Relaxed structures: Ag2P2O7

In Ag2P2O7, every O atom was replaced by S or Se. Each began in the structure of Ag2P2O7, and the atoms and the lattice relaxed within its symmetry.

Ag2P2O7 (C2/m), relaxed in PBEsol (VASP):
{"group": "C2/m", "cell": {"a": 7.237, "b": 8.904, "c": 4.567, "beta": 108.89}, "sites": [["Ag", "4g", 0, 0.3045, 0], ["O", "2c", 0, 0, 0.5], ["O", "4i", 0.1338, 0.5, 0.2645], ["O", "8j", 0.2069, 0.1437, 0.2444], ["P", "4i", 0.1969, 0, 0.4178]]}

Ag2P2S7 (C2/m), unstable to distortion according to a learned potential, relaxed in PBEsol (VASP):
{"group": "C2/m", "cell": {"a": 8.915, "b": 10.148, "c": 5.66, "beta": 110.27}, "sites": [["Ag", "4g", 0, 0.3006, 0], ["P", "4i", 0.2115, 0, 0.4], ["S", "2c", 0, 0, 0.5], ["S", "4i", 0.0893, 0.5, 0.2777], ["S", "8j", 0.2339, 0.1683, 0.2247]]}

Ag2P2Se7 (C2/m), unstable to distortion according to a learned potential, relaxed in PBEsol (VASP):
{"group": "C2/m", "cell": {"a": 9.765, "b": 9.961, "c": 6.201, "beta": 114.31}, "sites": [["Ag", "4g", 0, 0.295, 0], ["P", "4i", 0.2137, 0, 0.4105], ["Se", "2c", 0, 0, 0.5], ["Se", "4i", 0.0526, 0.5, 0.286], ["Se", "8j", 0.2475, 0.3148, 0.7631]]}
